Relaxed point defects in SrY3Si4 (Imm2)

Each is one defect in a periodic cell, named by the atoms that it adds and removes. Nearby atoms may have rearranged, and its site needn't be the most stable one. Unless it was free, the lattice is the bulk crystal's, which may come from another functional.

One Sr vacancy (Si24Sr5Y18, net moment 1.1 μB), relaxed in r2SCAN+rVV10:
47
Lattice="6.5396 3.895 -5.3827 6.5396 -3.895 5.3827 0 -7.79 -10.7653" pbc="T T T"
Y 4.394 -5.844 -12.365
Y 8.686 -5.844 -12.365
Si 6.54 -3.898 -11.631
Si 2.136 -5.826 -10.104
Si 6.54 -5.776 -10.111
Si 10.943 -5.826 -10.104
Si 6.54 -2.027 -10.104
Sr 4.375 -7.789 -9.28
Sr 8.704 -7.789 -9.28
Y 4.352 -3.915 -9.343
Y 8.727 -3.915 -9.343
Y 2.15 -5.846 -6.983
Y 6.54 -5.828 -6.957
Y 10.93 -5.846 -6.983
Y 6.54 -1.975 -6.953
Y 6.54 -9.799 -6.878
Y 6.54 2.025 -6.872
Si 4.347 -3.909 -6.376
Si 8.732 -3.909 -6.376
Si 4.334 -7.814 -6.2
Si 8.745 -7.814 -6.2
Si 4.354 0.023 -6.184
Si 8.725 0.023 -6.184
Si 4.356 -5.916 -4.71
Si 8.723 -5.916 -4.71
Si 4.36 -1.875 -4.694
Si 8.719 -1.875 -4.694
Y 6.54 -7.799 -3.957
Sr 2.173 -3.896 -3.899
Sr 6.54 -3.902 -3.908
Sr 10.906 -3.896 -3.899
Y 6.54 0.01 -3.947
Y 4.359 -5.859 -1.567
Y 8.72 -5.859 -1.567
Y 4.364 -1.922 -1.566
Y 8.716 -1.922 -1.566
Si 6.54 -7.796 -0.978
Si 6.54 0.009 -0.97
Si 2.199 0.015 -0.941
Si 10.88 0.015 -0.941
Si 6.54 -3.894 -0.819
Si 6.54 -5.756 0.702
Si 2.135 -1.96 0.666
Si 6.54 -2.018 0.688
Si 10.944 -1.96 0.666
Y 4.348 -3.875 1.447
Y 8.731 -3.875 1.447

One Y vacancy (Si24Sr6Y17, net moment 2.3 μB), relaxed in r2SCAN+rVV10:
47
Lattice="6.5396 3.895 -5.3827 6.5396 -3.895 5.3827 0 -7.79 -10.7653" pbc="T T T"
Sr 6.54 -3.886 -14.686
Y 4.362 -5.875 -12.338
Y 8.717 -5.875 -12.338
Si 6.54 -3.94 -11.642
Si 6.54 -2.042 -10.25
Si 2.202 -5.762 -10.071
Si 6.54 -5.763 -10.085
Si 10.877 -5.762 -10.071
Sr 4.376 -7.787 -9.285
Sr 8.703 -7.787 -9.285
Y 4.4 -3.883 -9.31
Y 8.679 -3.883 -9.31
Y 2.187 -5.819 -6.979
Y 10.892 -5.819 -6.979
Y 6.54 -9.735 -6.941
Y 6.54 -5.832 -6.939
Y 6.54 2 -6.909
Si 4.336 -3.899 -6.282
Si 8.743 -3.899 -6.282
Si 4.339 -7.778 -6.193
Si 8.74 -7.778 -6.193
Si 4.359 0 -6.13
Si 8.72 0 -6.13
Si 4.325 -5.885 -4.699
Si 8.754 -5.885 -4.699
Si 4.274 -1.922 -4.701
Si 8.805 -1.922 -4.701
Y 6.54 -7.777 -3.964
Sr 6.54 -3.846 -3.981
Y 6.54 -0.068 -4.02
Sr 2.088 -3.96 -3.826
Sr 10.991 -3.96 -3.826
Y 4.406 -5.877 -1.553
Y 8.673 -5.877 -1.553
Y 4.34 -1.957 -1.584
Y 8.739 -1.957 -1.584
Si 6.54 -7.823 -1.01
Si 2.184 0.003 -0.97
Si 6.54 -0.04 -1.026
Si 10.895 0.003 -0.97
Si 6.54 -3.905 -0.84
Si 6.54 -5.782 0.671
Si 2.196 -2.015 0.721
Si 6.54 -2.008 0.652
Si 10.883 -2.015 0.721
Y 4.389 -3.899 1.45
Y 8.691 -3.899 1.45

One Si vacancy (Si23Sr6Y18, net moment 2.7 μB), relaxed in r2SCAN+rVV10:
47
Lattice="6.5396 3.895 -5.3827 6.5396 -3.895 5.3827 0 -7.79 -10.7653" pbc="T T T"
Sr 6.54 -3.886 -14.639
Y 4.389 -5.849 -12.328
Y 8.69 -5.849 -12.328
Si 6.54 -3.827 -11.474
Si 2.185 -5.776 -10.091
Si 6.54 -5.79 -10.122
Si 10.895 -5.776 -10.091
Sr 4.355 -7.781 -9.285
Sr 8.724 -7.781 -9.285
Y 4.378 -3.939 -9.32
Y 8.701 -3.939 -9.32
Y 2.131 -5.802 -6.981
Y 10.948 -5.802 -6.981
Y 6.54 -9.744 -6.948
Y 6.54 -5.821 -6.948
Y 6.54 1.951 -6.933
Y 6.54 -1.996 -6.786
Si 4.331 -3.912 -6.34
Si 8.748 -3.912 -6.34
Si 4.336 -7.783 -6.22
Si 8.743 -7.783 -6.22
Si 4.361 -0.013 -6.18
Si 8.718 -0.013 -6.18
Si 4.286 -5.904 -4.702
Si 8.793 -5.904 -4.702
Si 4.32 -1.913 -4.66
Si 8.759 -1.913 -4.66
Y 6.54 -7.766 -4.013
Sr 2.025 -3.969 -3.931
Sr 11.054 -3.969 -3.931
Sr 6.54 -3.914 -3.899
Y 6.54 -0.022 -3.932
Y 4.329 -5.836 -1.592
Y 8.75 -5.836 -1.592
Y 4.33 -1.947 -1.579
Y 8.75 -1.947 -1.579
Si 6.54 -7.652 -1.092
Si 2.179 0.001 -0.969
Si 6.54 -0.044 -0.979
Si 10.9 0.001 -0.969
Si 6.54 -3.842 -0.81
Si 6.54 -5.741 0.601
Si 2.176 -2.011 0.684
Si 6.54 -1.986 0.664
Si 10.903 -2.011 0.684
Y 4.369 -3.894 1.439
Y 8.711 -3.894 1.439
